Relaxed crystal structures

Cu3(OH)2F4 (P21/c), relaxed in r2SCAN:
{"group": "P2_1/c", "cell": {"a": 5.538, "b": 4.805, "c": 9.795, "beta": 121.43}, "sites": [["Cu", "2a", 0, 0, 0], ["Cu", "4e", 0.3373, 0.0466, 0.825], ["O", "4e", 0.3308, 0.1666, 0.0147], ["H", "4e", 0.3351, 0.1369, 0.5449], ["F", "4e", 0.0451, 0.2021, 0.1823], ["F", "4e", 0.3276, 0.6362, 0.1499]]}

Ba2CuO2F2 (I4/mmm), relaxed in r2SCAN:
{"group": "I4/mmm", "cell": {"a": 4.073, "c": 14.179}, "sites": [["Cu", "2a", 0, 0, 0], ["Ba", "4e", 0, 0, 0.3668], ["O", "4c", 0, 0.5, 0], ["F", "4d", 0, 0.5, 0.25]]}

K3Cu3AlF12 (R-3m), relaxed in r2SCAN:
{"group": "R-3m", "cell": {"a": 11.11, "c": 6.893}, "sites": [["Al", "3a", 0, 0, 0], ["Cu", "9e", 0.5, 0, 0], ["K", "9d", 0.5, 0, 0.5], ["F", "18h", 0.0774, 0.9226, 0.1474], ["F", "18g", 0.2552, 0, 0.5]]}

K4Cu4AlF15 (P4/m), relaxed in r2SCAN:
{"group": "P4/m", "cell": {"a": 9.099, "c": 3.851}, "sites": [["Al", "1a", 0, 0, 0], ["Cu", "4j", 0.4111, 0.201, 0], ["K", "4k", 0.1094, 0.3009, 0.5], ["F", "1b", 0, 0, 0.5], ["F", "2e", 0, 0.5, 0], ["F", "4j", 0.1803, 0.0732, 0], ["F", "4j", 0.6297, 0.2935, 0], ["F", "4k", 0.4009, 0.1838, 0.5]]}

K6Cu6AlF21 (R-3), relaxed in r2SCAN:
{"group": "R-3", "cell": {"a": 14.865, "c": 6.964}, "sites": [["Al", "3a", 0, 0, 0], ["Cu", "18f", 0.2344, 0.1856, 0.3381], ["K", "18f", 0.2371, 0.1903, 0.834], ["F", "18f", 0.1102, 0.0866, 0.1463], ["F", "18f", 0.3669, 0.2912, 0.5193], ["F", "18f", 0.5944, 0.478, 0.8251], ["F", "9d", 0.5, 0, 0.5]]}

K4Cu4AlF15 (Pm), relaxed in r2SCAN:
{"group": "Pm", "cell": {"a": 9.075, "b": 3.839, "c": 9.128, "beta": 90.1}, "sites": [["Al", "1a", 0, 0, 0], ["Cu", "1a", 0.3937, 0, 0.188], ["Cu", "1a", 0.8168, 0, 0.3946], ["Cu", "1a", 0.5892, 0, 0.8035], ["Cu", "1a", 0.1926, 0, 0.5748], ["K", "1b", 0.5007, 0.5, 0.4884], ["K", "1b", 0.7036, 0.5, 0.1071], ["K", "1b", 0.8927, 0.5, 0.6954], ["K", "1b", 0.29, 0.5, 0.884], ["F", "1b", -0.0034, 0.5, -0.0077], ["F", "1a", 0.9926, 0, 0.5084], ["F", "1a", 0.4924, 0, -0.0071], ["F", "1a", 0.1827, 0, 0.0662], ["F", "1a", 0.9157, 0, 0.1726], ["F", "1a", 0.8176, 0, 0.9178], ["F", "1a", 0.0735, 0, 0.8172], ["F", "1a", 0.6308, 0, 0.3001], ["F", "1a", 0.6871, 0, 0.6225], ["F", "1a", 0.3733, 0, 0.6833], ["F", "1a", 0.3234, 0, 0.3796], ["F", "1b", 0.4105, 0.5, 0.1826], ["F", "1b", 0.8056, 0.5, 0.4053], ["F", "1b", 0.5913, 0.5, 0.8085], ["F", "1b", 0.1881, 0.5, 0.5934]]}

K4Cu4AlF15 (Pm), relaxed in HSE06:
{"group": "Pm", "cell": {"a": 9.222, "b": 3.847, "c": 9.312, "beta": 90.09}, "sites": [["Al", "1a", 0, 0, 0], ["Cu", "1a", 0.3896, 0, 0.1841], ["Cu", "1a", 0.8264, 0, 0.391], ["Cu", "1a", 0.5872, 0, 0.8074], ["Cu", "1a", 0.1954, 0, 0.5692], ["K", "1b", 0.5079, 0.5, 0.4863], ["K", "1b", 0.7054, 0.5, 0.1089], ["K", "1b", 0.8928, 0.5, 0.6961], ["K", "1b", 0.2857, 0.5, 0.8783], ["F", "1b", -0.0029, 0.5, -0.0069], ["F", "1a", 0.9965, 0, 0.5078], ["F", "1a", 0.4879, 0, -0.0081], ["F", "1a", 0.1815, 0, 0.0624], ["F", "1a", 0.9219, 0, 0.1715], ["F", "1a", 0.8187, 0, 0.9242], ["F", "1a", 0.0692, 0, 0.8201], ["F", "1a", 0.6423, 0, 0.3006], ["F", "1a", 0.686, 0, 0.632], ["F", "1a", 0.3708, 0, 0.6805], ["F", "1a", 0.3316, 0, 0.3759], ["F", "1b", 0.4103, 0.5, 0.1792], ["F", "1b", 0.8133, 0.5, 0.4071], ["F", "1b", 0.5888, 0.5, 0.8144], ["F", "1b", 0.1888, 0.5, 0.5891]]}

K4Cu4AlF15 (P21/m), relaxed in r2SCAN:
{"group": "P2_1/m", "cell": {"a": 9.089, "b": 7.671, "c": 9.122, "beta": 89.81}, "sites": [["Al", "2a", 0, 0, 0], ["Cu", "4f", 0.4022, 0.0009, 0.192], ["Cu", "4f", 0.8116, -0.0007, 0.4097], ["K", "2e", 0.4934, 0.25, 0.497], ["K", "2e", 0.7103, 0.25, 0.1176], ["K", "2e", 0.8924, 0.25, 0.7004], ["K", "2e", 0.2953, 0.25, 0.8941], ["F", "2e", 1.0035, 0.25, 1.0052], ["F", "2c", 0, 0, 0.5], ["F", "2b", 0.5, 0, 0], ["F", "4f", 0.1816, 0.989, 0.0744], ["F", "4f", 0.9204, 0.9913, 0.1779], ["F", "4f", 0.629, -0.0027, 0.3094], ["F", "4f", 0.6829, 0.0068, 0.6212], ["F", "2e", 0.4152, 0.25, 0.1898], ["F", "2e", 0.8026, 0.25, 0.4135], ["F", "2e", 0.5946, 0.25, 0.8154], ["F", "2e", 0.1852, 0.25, 0.6029]]}

K4Cu4AlF15 (P-1), relaxed in r2SCAN:
{"group": "P-1", "cell": {"a": 5.534, "b": 6.964, "c": 9.02, "alpha": 74.97, "beta": 108.66, "gamma": 87.82}, "sites": [["Al", "1a", 0, 0, 0], ["Cu", "2i", 0.1925, 0.1945, 0.3995], ["Cu", "2i", 0.4091, 0.4039, 0.8122], ["K", "2i", 0.199, 0.6851, 0.3955], ["K", "2i", 0.4073, 0.8958, 0.8005], ["F", "2i", 0.0955, 0.0627, 0.1902], ["F", "2i", 0.3129, 0.3028, 0.6298], ["F", "1e", 0.5, 0.5, 0], ["F", "2i", 0.1864, 0.1777, 0.9198], ["F", "2i", 0.6126, 0.6204, 0.6839], ["F", "1b", 0, 0, 0.5], ["F", "2i", 0.7124, 0.1909, 0.9158], ["F", "2i", 0.1109, 0.6143, 0.6927], ["F", "1f", 0.5, 0, 0.5]]}
